Relaxed point defects in Zn3P2 (P42/nmc)

Each is one defect in a periodic cell, named by the atoms that it adds and removes. Nearby atoms may have rearranged, and its site needn't be the most stable one. Unless it was free, the lattice is the bulk crystal's, which may come from another functional.

One P vacancy (P31Zn48, charge -2, atomic moments summing to 0.5 μB), loosely relaxed in r2SCAN:
79
Lattice="-8.0324 -8.0324 0 8.0324 -8.0324 0 0 -8.0324 11.3343" pbc="T T T"
P -2.064 -10.028 0.015
P -2.06 -6.031 0.02
P 1.983 -14.038 0.101
P -6.06 -10.063 0.088
P 2.008 -10.03 0.094
P 2.01 -6.037 0.097
Zn -0.089 -14.773 1.093
Zn -0.097 -1.293 1.088
Zn -0.049 -9.801 1.296
Zn -4.032 -9.739 1.33
Zn 4.024 -9.673 1.297
Zn 4.031 -6.387 1.302
Zn -4.02 -6.32 1.347
Zn -0.045 -6.282 1.295
Zn -1.978 -12.117 1.662
Zn -1.972 -3.94 1.665
Zn 2.043 -12.069 1.768
Zn 2.042 -3.996 1.753
P 0.009 -12.028 2.849
P 0.015 -4.039 2.847
P -3.962 -12.049 2.873
P 4.075 -12.037 2.876
P 0.002 -8.037 2.88
Zn -1.004 -16.068 3.046
P -4.235 -8.035 2.958
P 4.468 -8.034 2.959
Zn 1.503 -16.072 3.825
Zn -2.086 -8.045 4.042
Zn 2.135 -8.038 3.97
Zn -0.038 -18.174 4.276
Zn -0.043 -13.968 4.267
Zn -3.915 -13.878 4.396
Zn -0.02 -10.34 4.448
Zn 4.124 -10.206 4.405
Zn -0.015 -5.743 4.436
Zn 4.004 -13.788 4.451
Zn -4.028 -10.303 4.459
P 1.972 -14.047 5.643
P 2.023 -9.995 5.638
P 2.027 -6.077 5.636
P -1.955 -18.09 5.727
P 1.975 -18.086 5.652
P 6.035 -14.089 5.735
P -1.959 -14.041 5.722
P -2 -10.013 5.741
Zn 2.327 -16.063 6.849
Zn -2.318 -16.063 6.857
Zn -5.742 -12.067 6.852
Zn -2.341 -12.081 6.926
Zn 2.28 -12.039 6.851
Zn 5.697 -12.022 6.927
Zn -2.286 -8.033 7.022
Zn 2.284 -8.036 6.958
Zn 0.038 -18.07 7.314
Zn 0.037 -14.052 7.307
Zn 0.023 -6.027 7.344
Zn 0.014 -10.025 7.353
P 0.036 -20.073 8.508
P 0.035 -16.061 8.506
P -4.084 -12.073 8.536
P 0.028 -12.048 8.503
P 3.945 -12.028 8.532
P 0.031 -8.026 8.543
P -4.018 -16.063 8.563
P 3.965 -16.063 8.56
Zn -4.105 -18.067 9.736
Zn 3.948 -18.096 9.701
Zn -4.102 -14.062 9.747
Zn 3.941 -14.032 9.708
Zn -1.818 -20.024 9.982
Zn -1.817 -12.097 9.985
Zn 1.721 -20.071 10.142
Zn -6.24 -16.067 10.114
Zn -1.715 -16.064 10.07
Zn 1.71 -16.065 10.139
Zn 6.247 -16.063 10.061
Zn 1.714 -12.067 10.131
P 5.94 -13.985 11.265
P -2.096 -10.106 11.263

One interstitial P atom (P33Zn48, charge +1), loosely relaxed in r2SCAN:
81
Lattice="-8.0324 -8.0324 0 8.0324 -8.0324 0 0 -8.0324 11.3343" pbc="T T T"
P 2.059 -10.152 0.037
P -5.951 -6.057 0.014
P 2.067 -6.048 0.027
P -5.952 -10.134 0.089
P -1.94 -13.6 0.281
Zn -0.037 -14.857 0.805
Zn 0.001 -6.253 1.18
Zn -3.942 -9.811 1.324
Zn 0.037 -9.825 1.311
Zn 4.064 -9.803 1.287
Zn -3.968 -6.372 1.27
Zn 4.076 -6.232 1.313
Zn 0.064 -1.859 1.393
Zn 2.042 -12.201 1.725
Zn -1.894 -4.153 1.719
Zn 2.131 -4.018 1.803
Zn -1.995 -11.863 1.866
P 0.034 -16.042 2.842
P 4.097 -12.011 2.812
P 0.032 -7.961 2.772
P 4.074 -8.02 2.821
P 0.07 -11.916 2.88
P -3.963 -8.056 2.88
P 0.095 -4.03 2.887
P -3.974 -12.05 3.043
Zn 2.037 -8.023 3.916
Zn -1.967 -16.022 3.989
Zn 2.045 -16.03 3.978
Zn -1.939 -8.023 3.984
Zn -0.01 -13.738 4.331
Zn 0.042 -18.226 4.351
Zn 4.057 -13.811 4.397
Zn 0.062 -10.196 4.393
Zn 0.038 -5.788 4.433
Zn -4.012 -13.851 4.543
Zn 4.067 -10.397 4.501
Zn -4.05 -10.347 4.606
P 2 -13.985 5.61
P -1.942 -18.031 5.67
P 1.984 -17.921 5.738
P -1.935 -14.082 5.706
P -1.946 -9.973 5.685
P 2.064 -9.873 5.658
P -1.953 -6.045 5.675
P -6.055 -14.056 5.775
Zn 2.324 -11.955 6.79
Zn 5.79 -12.055 6.876
Zn -5.791 -11.99 6.913
Zn -2.303 -12.032 6.862
Zn -2.268 -8.024 6.944
Zn -2.19 -16.087 6.997
Zn 2.184 -15.922 6.983
Zn 2.522 -7.985 6.956
Zn 0.057 -10.249 7.195
Zn 0.008 -18.218 7.322
Zn 0.004 -14.243 7.308
Zn -0.053 -6.273 7.414
P 0.08 -12.221 8.412
P 4.028 -11.951 8.411
P 0.025 -20.262 8.455
P 0.042 -16.228 8.536
P 4.01 -16.047 8.499
P -4.01 -11.971 8.469
P 0.141 -8.362 8.545
P -3.895 -16.014 8.622
Zn 3.317 -13.92 9.31
Zn -3.968 -18.082 9.729
Zn 3.914 -18.05 9.714
Zn -4.074 -13.951 9.678
Zn -1.776 -12.124 9.85
Zn -1.723 -19.927 10.005
Zn 5.427 -15.056 10.01
Zn 1.702 -20.151 10.085
Zn -6.026 -16.157 10.066
Zn -1.68 -15.988 10.162
Zn 1.602 -12.028 10.164
Zn 1.55 -16.16 10.318
P -0.897 -8.423 10.489
P -1.936 -10.212 11.235
P -1.978 -17.993 11.331
P -2.02 -13.969 11.324

One interstitial P atom (P33Zn48, charge +3), relaxed in r2SCAN:
81
Lattice="-8.0324 -8.0324 0 8.0324 -8.0324 0 0 -8.0324 11.3343" pbc="T T T"
P -2.075 -13.971 0.023
P -6.025 -9.944 0.043
P 1.987 -5.954 0.024
P -2.014 -5.917 0.005
P 2.003 -14.082 0.06
Zn -0.004 -9.777 1.205
Zn 3.993 -9.713 1.245
Zn -0.021 -6.417 1.179
Zn -0.143 -14.157 1.343
Zn -3.894 -9.947 1.346
Zn 3.983 -6.263 1.295
Zn -0.113 -1.965 1.334
P -5.999 -8.024 1.421
Zn -3.907 -6.032 1.398
Zn -2.065 -12.04 1.716
Zn 1.97 -11.983 1.677
Zn 1.97 -4.09 1.704
Zn -2.068 -3.96 1.714
P 0.107 -16.09 2.769
P -0.039 -12.067 2.822
P -0.038 -8.076 2.814
P -4.083 -8.006 2.771
P -0.045 -4.03 2.829
P -4.073 -11.995 2.87
P 3.955 -12.001 2.869
P 4.047 -8.014 2.861
Zn -2.011 -8.097 4.041
Zn 1.988 -8.075 3.969
Zn -1.987 -16.106 4.066
Zn 2.037 -16.115 4.253
Zn -0.056 -5.852 4.348
Zn -4.056 -13.807 4.411
Zn -0.05 -10.338 4.428
Zn -0.024 -18.538 4.539
Zn -0.024 -13.724 4.464
Zn 3.968 -10.233 4.451
Zn 3.941 -13.575 4.583
Zn -4.091 -10.46 4.615
P -2.032 -14.115 5.647
P -2.064 -6.11 5.633
P 1.954 -6.086 5.629
P 1.951 -14.132 5.71
P -2.049 -10.014 5.685
P 1.939 -10.035 5.677
P 6.005 -10.029 5.68
P 1.933 -18.059 5.758
Zn -5.773 -12.122 6.905
Zn -2.333 -12.073 6.908
Zn 5.708 -12.086 6.898
Zn 2.249 -12.042 6.901
Zn 2.277 -8.038 6.933
Zn -2.271 -16.069 6.998
Zn -2.356 -8.036 6.998
Zn 2.2 -16.075 7.105
Zn -0.034 -5.958 7.239
Zn -0.056 -13.977 7.331
Zn -0.031 -9.889 7.329
Zn -0.075 -17.942 7.413
P -0.035 -20.018 8.416
P -0.019 -11.929 8.422
P -4.065 -12.175 8.527
P 3.963 -12.125 8.519
P -0.096 -7.901 8.49
P -4.047 -16.141 8.569
P 3.982 -16.145 8.613
P -0.061 -15.94 8.56
Zn -3.957 -18.164 9.693
Zn 4.064 -18.19 9.673
Zn 4.026 -14.117 9.715
Zn -6.245 -16.043 9.832
Zn -3.969 -14.141 9.759
Zn 1.774 -19.988 9.911
Zn 1.767 -12.127 9.93
Zn -1.729 -20.078 10.028
Zn -1.703 -12.001 10.035
Zn 1.738 -16.058 10.101
Zn -1.765 -16.02 10.174
Zn 6.341 -16.023 10.198
P -2.008 -18.094 11.301
P 2.002 -18.105 11.33
P 5.977 -18.071 11.33

One interstitial P atom (P33Zn48, charge -1), loosely relaxed in r2SCAN:
81
Lattice="-8.0324 -8.0324 0 8.0324 -8.0324 0 0 -8.0324 11.3343" pbc="T T T"
P -2.018 -10.057 0.025
P 6.016 -10.047 0.018
P 2.03 -5.985 0.026
P -1.997 -13.994 0.131
P -2.068 -5.968 0.186
P 1.993 -13.834 1.085
Zn 0.068 -9.785 1.164
Zn 3.985 -9.737 1.219
Zn -4.055 -9.631 1.182
Zn 0.072 -1.729 1.17
Zn 0.026 -6.273 1.288
Zn 4.004 -6.189 1.396
Zn -0.154 -14.439 1.516
Zn 2.012 -3.98 1.617
Zn -3.858 -6.246 1.7
Zn 1.998 -11.675 1.816
Zn -2.046 -3.824 1.829
Zn -2.021 -11.836 1.852
P 0.025 -8.097 2.79
P 3.97 -8.052 2.844
P 0.024 -4.087 2.808
P -0.043 -16.279 2.938
P -4.073 -12.04 2.875
P -0.028 -11.897 2.993
P 4.011 -11.841 3.019
P -3.987 -8.195 2.989
Zn -2.071 -16.249 4.007
Zn 1.988 -16.046 4.034
Zn -1.933 -8.173 4.025
Zn 1.978 -8.123 4.023
Zn 0.024 -18.436 4.405
Zn 0.012 -13.76 4.387
Zn -0.019 -5.852 4.354
Zn -4.058 -13.758 4.462
Zn -4.104 -10.283 4.452
Zn 3.949 -13.602 4.551
Zn -0.073 -10.255 4.568
Zn 3.964 -10.198 4.64
P -1.98 -14.182 5.569
P -2.045 -6.133 5.601
P 1.961 -14.144 5.705
P 6.077 -10.124 5.679
P -2.105 -10.016 5.72
P 1.97 -6.135 5.691
P 1.945 -18.115 5.77
P 1.931 -10.024 5.843
Zn -2.244 -12.115 6.741
Zn -2.214 -16.143 6.896
Zn -5.718 -12.116 6.902
Zn 5.722 -12.134 6.894
Zn 2.24 -16.112 7.039
Zn 2.211 -12.093 6.999
Zn -2.357 -8.038 7.004
Zn 2.286 -8.044 7.08
Zn -0.076 -5.946 7.248
Zn -0.113 -17.884 7.323
Zn -0.115 -14.001 7.323
Zn -0.225 -9.997 7.356
P -0.141 -19.957 8.335
P -3.853 -12.173 8.372
P -0.176 -7.961 8.418
P -3.864 -16.21 8.492
P 4.023 -12.234 8.521
P -0.041 -12.001 8.498
P 3.978 -16.149 8.624
P -0.035 -15.937 8.587
Zn -3.804 -18.233 9.58
Zn 4.219 -18.234 9.573
Zn -3.686 -14.16 9.645
Zn 1.762 -19.961 9.699
Zn -6.355 -16.236 9.845
Zn 4.069 -14.16 9.827
Zn 1.793 -12.08 9.992
Zn -1.605 -20.11 10.137
Zn 1.791 -16.051 10.099
Zn -1.736 -12.089 10.13
Zn -1.73 -16.002 10.219
Zn 6.394 -15.99 10.234
P -5.845 -14.086 10.375
P 2.037 -18.152 11.21
P 2.037 -10.058 11.243

One interstitial P atom (P33Zn48, charge -3), relaxed in r2SCAN:
81
Lattice="-8.0324 -8.0324 0 8.0324 -8.0324 0 0 -8.0324 11.3343" pbc="T T T"
P 2.108 -5.924 0.003
Zn 0.122 -14.432 0.948
Zn 0.128 -9.696 0.95
Zn 0.037 -6.299 1.057
Zn 0.034 -1.794 1.072
P -0.041 -12.071 1.189
Zn 3.992 -9.794 1.237
Zn -3.912 -9.677 1.204
Zn 4.134 -6.298 1.256
Zn -4.047 -6.198 1.264
Zn -2.238 -3.993 1.586
Zn 1.953 -3.991 1.6
Zn -1.949 -12.019 2.437
P 0.087 -16.076 2.675
P 0.087 -8.057 2.687
P -0.147 -4.035 2.691
P 4.091 -8.066 2.807
P -3.947 -7.968 2.804
Zn 1.453 -12.033 2.909
P 3.762 -12.026 2.892
P -4.154 -12.039 2.953
Zn 2.076 -16.192 3.925
Zn -1.911 -16.133 3.924
Zn -1.924 -7.989 3.921
Zn 2.082 -7.94 3.934
Zn 0.018 -18.41 4.28
P -0.569 -12.059 4.3
Zn 0.024 -5.766 4.252
Zn 0.065 -14.28 4.408
Zn 0.068 -9.84 4.437
Zn 3.999 -13.759 4.47
Zn 4.013 -10.303 4.474
Zn -3.984 -13.734 4.583
Zn -3.977 -10.372 4.61
P 1.933 -18.083 5.626
P 6.098 -10.147 5.583
P 1.937 -6.049 5.628
P -1.942 -5.926 5.566
P -2.037 -14.466 5.713
P 2.039 -14.201 5.715
P 2.047 -9.928 5.733
P -2.031 -9.644 5.729
Zn -1.929 -12.051 6.44
Zn 2.183 -12.065 6.847
Zn -2.42 -16.358 6.933
Zn -2.433 -7.732 6.928
Zn 2.233 -16.148 6.958
Zn -5.793 -12.059 7.01
Zn 5.868 -12.058 6.959
Zn 2.242 -7.972 6.972
Zn -0.11 -14.062 7.246
Zn -0.042 -17.983 7.338
Zn -0.113 -9.986 7.288
Zn -0.042 -6.058 7.327
P -3.698 -12.118 8.116
P 3.979 -12.133 8.347
P 0.085 -20.054 8.391
P 0.045 -12.029 8.391
P -4.057 -16.164 8.514
P 3.971 -16.115 8.496
P -0.017 -15.981 8.509
P -0.017 -8.047 8.517
Zn 3.991 -18.25 9.417
Zn -4.017 -14.02 9.441
Zn -3.882 -18.221 9.583
Zn 4.105 -14.073 9.608
Zn -1.755 -12.039 9.926
Zn 1.85 -12.028 9.946
Zn 6.159 -16.161 9.99
Zn -6.234 -16.133 10.021
Zn -1.892 -15.931 9.968
Zn 1.825 -15.935 9.989
Zn -1.373 -20.062 10.377
Zn 1.367 -20.05 10.469
P 2.224 -17.948 11.084
P -5.798 -14.106 11.082
P -2.045 -17.919 11.166
P 5.971 -14.156 11.163
P -5.927 -18.124 11.319
P -2.013 -13.955 11.314
P -2.014 -10.114 11.3

Zn in place of one P atom (P31Zn49, charge +1), relaxed in r2SCAN:
80
Lattice="-8.0324 -8.0324 0 8.0324 -8.0324 0 0 -8.0324 11.3343" pbc="T T T"
P -2.025 -10.093 0.007
P 2.003 -2.173 0.029
P -1.997 -2.029 0.005
P 2.045 -10.067 0.073
Zn -0.134 -14.911 0.785
Zn 0.06 -6.253 1.236
Zn -4.005 -9.845 1.301
Zn -0.03 -9.764 1.267
Zn 4.061 -9.82 1.325
Zn 3.974 -6.367 1.261
Zn -3.805 -6.091 1.289
Zn 0 -1.847 1.344
Zn -1.982 -12.188 1.649
Zn 2.089 -12.092 1.609
Zn 2.001 -4.082 1.687
Zn -1.998 -4.016 1.7
P 0.051 -12.075 2.732
P -4.081 -7.947 2.698
P -0.05 -16.04 2.84
P -4.004 -12.113 2.811
P -0.042 -7.972 2.815
P 4.032 -12.066 2.875
P 3.987 -8.062 2.878
P -0.005 -3.997 2.86
Zn 2.001 -15.962 3.928
Zn -2.089 -7.998 3.902
Zn -2.041 -15.963 4.029
Zn 1.956 -8.002 3.992
Zn -0.043 -18.2 4.343
Zn 0.028 -10.291 4.274
Zn -0.028 -13.75 4.362
Zn -0.042 -5.726 4.448
Zn -4.039 -13.801 4.47
Zn 3.994 -13.805 4.469
Zn -4.047 -10.517 4.503
Zn 4.023 -10.289 4.464
P 1.979 -17.973 5.611
P -2.015 -9.983 5.559
P 1.988 -9.933 5.649
P -2.02 -17.936 5.742
P -2.015 -14.059 5.718
P 6.014 -14.055 5.709
P 1.956 -14.034 5.67
P 1.966 -6.01 5.69
Zn 5.605 -11.998 6.796
Zn 2.255 -16.033 6.933
Zn -5.75 -11.991 6.853
Zn -2.245 -11.985 6.883
Zn 2.28 -11.993 6.867
Zn -2.311 -8.046 6.94
Zn 2.243 -7.978 7.037
Zn -2.38 -15.988 7.114
Zn 0.002 -10.174 7.165
Zn -0.017 -18.209 7.295
Zn -0.006 -14.229 7.321
Zn 0.005 -6.164 7.348
P 0.009 -12.162 8.363
P -0.118 -8.221 8.403
P 0.078 -20.23 8.501
P -0.021 -16.223 8.502
P 3.966 -15.959 8.54
P -4.017 -11.909 8.489
P 4.002 -11.88 8.498
P -4.16 -15.876 8.725
Zn 4.025 -13.906 9.632
Zn 4.019 -17.96 9.719
Zn -4.074 -17.944 9.759
Zn -3.941 -13.823 9.827
Zn 1.903 -19.864 9.891
Zn -1.725 -20.049 9.997
Zn 6.155 -16.082 9.992
Zn 1.743 -12.117 9.97
Zn -1.634 -11.983 10.01
Zn -1.732 -16.096 10.123
Zn 1.723 -16.091 10.074
Zn -6.758 -16.282 10.261
Zn -5.983 -14.19 11.322
P 2.029 -14.083 11.288
P -1.894 -13.988 11.254
P 5.912 -14.03 11.276

Zn in place of one P atom (P31Zn49, charge +3), relaxed in r2SCAN:
80
Lattice="-8.0324 -8.0324 0 8.0324 -8.0324 0 0 -8.0324 11.3343" pbc="T T T"
P -2.037 -14 0
P -5.975 -10.086 -0.001
P 2.034 -10.099 0.04
Zn -6.124 -6.152 0.041
P 2.01 -6.034 0.007
Zn -0.02 -9.718 1.198
Zn 4.045 -9.741 1.238
Zn 0.045 -1.687 1.191
Zn -3.993 -9.766 1.267
Zn -0.027 -6.271 1.264
Zn 4.006 -6.294 1.306
Zn -0.215 -14.143 1.484
Zn 1.91 -12 1.649
Zn -3.638 -6.182 1.593
Zn -2.097 -11.96 1.659
Zn 1.967 -4.041 1.688
Zn -2.063 -3.837 1.678
P 0.058 -16.04 2.793
P -4.071 -12.066 2.845
P -0.089 -12.052 2.831
P 3.927 -12.101 2.803
P -4.035 -8.059 2.837
P -0.017 -8.043 2.825
P -0.062 -4.01 2.797
P 4.052 -8.074 2.857
Zn 2.01 -7.994 3.939
Zn -1.956 -16.051 3.982
Zn 2.02 -16.008 4.02
Zn -2.027 -8.025 3.993
Zn -0.01 -18.354 4.39
Zn -0.023 -13.764 4.449
Zn 3.994 -10.261 4.407
Zn -0.024 -10.232 4.383
Zn -0.025 -5.747 4.374
Zn -4 -13.772 4.454
Zn -4.032 -10.437 4.518
Zn 4 -13.679 4.557
P 1.97 -10.013 5.642
P 1.978 -6.049 5.623
P -2.019 -18.051 5.657
P 1.967 -18.026 5.659
P -2.014 -14.113 5.699
P 1.972 -14.079 5.689
P -2.017 -10.065 5.699
P -1.993 -6.086 5.664
Zn -5.726 -12.054 6.825
Zn 5.725 -12.076 6.849
Zn 2.282 -12.023 6.88
Zn 2.305 -8.02 6.89
Zn -2.226 -16.089 6.974
Zn 2.273 -16.062 6.976
Zn -2.211 -12.09 6.954
Zn -2.322 -8.055 6.95
Zn 0.025 -18.112 7.313
Zn 0.02 -10.03 7.318
Zn 0.037 -6.078 7.28
Zn 0.041 -14.102 7.353
P 0.004 -12.059 8.441
P 0.013 -20.148 8.454
P -4.037 -16.094 8.545
P -0.027 -16.116 8.504
P -4.062 -12.11 8.529
P 4.017 -12.069 8.471
P -0.008 -8.028 8.518
P 3.998 -16.083 8.574
Zn -3.939 -18.136 9.671
Zn 4.122 -18.104 9.673
Zn 4.004 -14.044 9.68
Zn 1.853 -19.863 9.822
Zn -6.143 -16.328 9.825
Zn -4.05 -14.101 9.75
Zn -1.734 -20.083 10.017
Zn 1.751 -12.087 10.025
Zn -1.713 -12.017 10.028
Zn -1.729 -16.064 10.115
Zn 1.737 -16.084 10.068
Zn 6.332 -16.01 10.135
P -2.016 -18.103 11.312
P -2.044 -14.008 11.262
P -1.996 -10.046 11.318

Zn in place of one P atom (P31Zn49, charge -1), loosely relaxed in r2SCAN:
80
Lattice="-8.0324 -8.0324 0 8.0324 -8.0324 0 0 -8.0324 11.3343" pbc="T T T"
P -2.012 -9.997 0.02
P 2.021 -2.076 0.015
P 2.014 -6.024 0.085
Zn 0.061 -14.765 0.831
Zn -0.084 -1.275 0.788
Zn 0.03 -9.886 1.292
Zn -4.012 -9.767 1.304
Zn 3.96 -9.713 1.273
Zn -3.924 -6.264 1.318
Zn -0.041 -6.253 1.291
Zn 4.044 -6.243 1.348
Zn -1.978 -12.11 1.712
Zn 2.021 -12.145 1.71
Zn -1.976 -3.85 1.671
Zn 1.995 -3.93 1.746
P 4.043 -12.028 2.849
P -0.001 -8.06 2.798
Zn -0.017 -16.093 2.858
P -3.998 -12.023 2.865
P 0.022 -12.037 2.85
P -4.005 -8.02 2.88
P 4.023 -8.027 2.887
P -0.011 -4.045 2.858
Zn 2.043 -15.685 4.018
Zn -1.972 -8.091 3.997
Zn 1.983 -8.008 3.982
Zn -2.063 -16.534 4.053
Zn -0.178 -18.193 4.274
Zn 0.17 -13.961 4.259
Zn -3.936 -13.801 4.428
Zn -4.08 -10.255 4.436
Zn -0.023 -10.325 4.416
Zn 0.013 -5.786 4.389
Zn 4.085 -13.703 4.499
Zn 3.956 -10.419 4.555
P 1.897 -17.925 5.572
P -1.891 -14.267 5.566
P -6 -14.034 5.65
P -2.021 -10.106 5.693
P 1.954 -9.928 5.7
P -1.96 -6.169 5.701
P 2.076 -13.899 5.78
P 5.97 -10.218 5.847
Zn -2.278 -12.218 6.791
Zn -5.75 -11.928 6.795
Zn 2.291 -15.972 6.93
Zn 2.357 -7.953 6.939
Zn -2.259 -16.166 6.991
Zn 5.704 -12.237 7.016
Zn 2.307 -11.899 6.996
Zn -2.332 -8.136 6.975
Zn -0.025 -14.027 7.247
Zn 0.059 -18.032 7.277
Zn 0.06 -6.018 7.311
Zn -0.044 -9.974 7.36
P 0.019 -20.049 8.439
P -4.007 -12.117 8.388
P 0.015 -12.025 8.44
P 0.006 -16.022 8.477
P -4.012 -16.119 8.582
P 3.981 -16.116 8.573
P 3.996 -12.123 8.607
P 0.005 -7.982 8.561
Zn 3.988 -18.185 9.611
Zn -4.007 -18.138 9.749
Zn -4.029 -14.062 9.667
Zn 3.961 -14.117 9.793
Zn 1.752 -20.086 10.019
Zn -1.754 -19.985 10.009
Zn -6.179 -16.096 10.047
Zn 6.18 -16.002 10.021
Zn -1.764 -12.026 9.97
Zn -1.691 -16.017 10.134
Zn 1.715 -12.123 10.077
Zn 1.675 -16.066 10.16
P -2.023 -21.967 11.322
P 2.022 -18.108 11.314
P 5.901 -18.097 11.262
P -5.911 -13.993 11.318
P -2.009 -13.971 11.312

Zn in place of one P atom (P31Zn49, charge -3), loosely relaxed in r2SCAN:
80
Lattice="-8.0324 -8.0324 0 8.0324 -8.0324 0 0 -8.0324 11.3343" pbc="T T T"
P -1.938 -10.031 0.002
P -2 -2 0
P -2.045 -13.969 0.051
P -1.966 -5.943 0.074
Zn 0.073 -14.767 0.976
Zn -4.139 -6.398 1.075
Zn 0.047 -6.442 1.113
Zn -3.948 -9.754 1.227
Zn 0.019 -1.884 1.239
Zn 0.159 -9.927 1.255
Zn 4.024 -9.76 1.277
Zn 3.958 -6.193 1.272
Zn 1.965 -4.012 1.604
Zn 1.947 -12.626 1.773
Zn -2.03 -12.099 1.778
Zn -2.123 -4.262 1.854
P 0.061 -8.069 2.796
P -3.98 -8.037 2.826
P 4.004 -7.945 2.835
P -0.026 -4.031 2.826
P 0.014 -16.183 2.87
P -4.093 -12.017 2.853
P -0.003 -11.943 2.856
P 3.883 -11.878 2.87
Zn -2.017 -16.122 3.949
Zn -1.957 -8.046 3.934
Zn 2.046 -16.047 3.986
Zn 2.016 -8.042 4.049
Zn 0.015 -13.839 4.254
Zn -4.09 -10.186 4.346
Zn 0.047 -5.831 4.343
Zn -0.008 -18.352 4.379
Zn -4.059 -13.745 4.442
Zn 4.004 -13.559 4.497
Zn -0.031 -10.296 4.46
Zn 3.932 -10.205 4.466
P -1.969 -14.096 5.563
P 1.984 -14.111 5.639
P 6.012 -10.054 5.608
P -2.073 -9.999 5.635
P -1.991 -6.07 5.601
P 1.961 -18.071 5.714
P 2 -6.094 5.725
P 1.947 -9.988 5.764
Zn -2.326 -12.054 6.802
Zn -2.273 -16.071 6.861
Zn 2.236 -12.059 6.929
Zn 5.796 -12.042 6.9
Zn 2.261 -16.067 6.994
Zn -5.763 -12.037 6.994
Zn -2.285 -8.02 6.955
Zn 2.234 -8.042 7.146
Zn -0.102 -13.935 7.246
Zn -0.109 -17.842 7.271
Zn -0.153 -9.908 7.294
Zn -0.037 -5.899 7.278
P -0.038 -19.889 8.348
P -0.015 -11.925 8.416
P -3.877 -16.186 8.496
P -0.047 -15.876 8.503
P -3.921 -12.235 8.461
P 4.035 -12.201 8.463
P -0.069 -7.912 8.45
P 4.027 -16.16 8.552
Zn -3.932 -18.21 9.616
Zn 3.96 -18.248 9.603
Zn -4.297 -14.228 9.69
Zn 4.119 -14.146 9.756
Zn 1.778 -12.009 9.936
Zn 1.773 -15.928 9.995
Zn -1.768 -12.048 10.041
Zn -1.595 -20.057 10.105
Zn -1.82 -15.992 10.1
Zn 1.571 -19.883 10.176
Zn 6.365 -16.045 10.2
Zn -6.615 -16.049 10.375
Zn 1.916 -21.946 11.17
P 2.096 -17.842 11.228
P 2.01 -13.93 11.289
P 2.095 -10.09 11.28

Zn in place of one P atom (P31Zn49, charge +2, atomic moments summing to 0.6 μB), relaxed in r2SCAN:
80
Lattice="-8.0324 -8.0324 0 8.0324 -8.0324 0 0 -8.0324 11.3343" pbc="T T T"
P -2.035 -13.988 0.033
P 2.041 -10.095 0.034
P 2.001 -6.037 0.013
Zn 1.944 -14.138 0.056
Zn 0.061 -1.637 1.148
Zn -3.996 -9.765 1.248
Zn -0.001 -9.76 1.222
Zn 4.043 -9.752 1.241
Zn -0.025 -6.282 1.263
Zn 4 -6.29 1.309
Zn -0.113 -14.075 1.452
Zn -3.626 -6.207 1.546
Zn 1.824 -12.072 1.62
Zn -2.109 -11.957 1.694
Zn 1.955 -4.02 1.663
Zn -2.072 -3.846 1.682
P 0.033 -16.02 2.782
P 3.885 -12.113 2.763
P -4.033 -8.064 2.831
P -0.021 -8.046 2.824
P -0.064 -4.006 2.792
P -4.097 -12.067 2.854
P -0.12 -11.972 2.887
P 4.029 -8.076 2.855
Zn -1.972 -16.061 3.963
Zn 2.006 -16.007 3.995
Zn -2.025 -8.037 3.996
Zn 1.994 -8.003 3.955
Zn -0.01 -18.343 4.376
Zn -0.017 -13.754 4.418
Zn 3.976 -10.289 4.384
Zn -0.056 -10.216 4.448
Zn -0.022 -5.744 4.367
Zn -4.014 -13.776 4.459
Zn 3.999 -13.659 4.541
Zn -4.032 -10.415 4.506
P 6.013 -10.054 5.629
P 1.975 -6.053 5.642
P 1.969 -18.023 5.663
P -2.003 -14.11 5.667
P 1.972 -14.081 5.676
P -2.046 -10.041 5.744
P 1.975 -10.008 5.656
P -1.996 -6.086 5.659
Zn -5.698 -12.046 6.829
Zn -2.218 -16.106 6.916
Zn 5.721 -12.085 6.864
Zn 2.27 -12.032 6.882
Zn 2.32 -8.029 6.914
Zn 2.273 -16.057 6.981
Zn -2.241 -12.104 6.953
Zn -2.344 -8.035 6.98
Zn 0.009 -18.118 7.3
Zn 0.024 -14.112 7.334
Zn 0.014 -10.024 7.337
Zn 0.032 -6.087 7.294
P 0.005 -12.067 8.432
P 0.01 -20.146 8.457
P -3.967 -16.119 8.506
P -0.022 -16.122 8.492
P 4.008 -12.108 8.475
P 0.027 -8.032 8.546
P 3.989 -16.083 8.597
P -4.05 -12.157 8.551
Zn -3.934 -18.153 9.637
Zn 4.138 -18.124 9.657
Zn 4.033 -14.056 9.738
Zn 1.861 -19.851 9.816
Zn -4.116 -14.175 9.816
Zn -6.06 -16.215 9.863
Zn -1.722 -20.078 10.037
Zn 1.758 -12.091 10.015
Zn -1.713 -12.02 10.022
Zn -1.741 -16.057 10.088
Zn 1.733 -16.086 10.07
Zn 6.376 -15.993 10.175
P -2.01 -18.094 11.313
P -2.004 -14.007 11.261
P 2.062 -10.08 11.301
P -1.994 -10.045 11.319
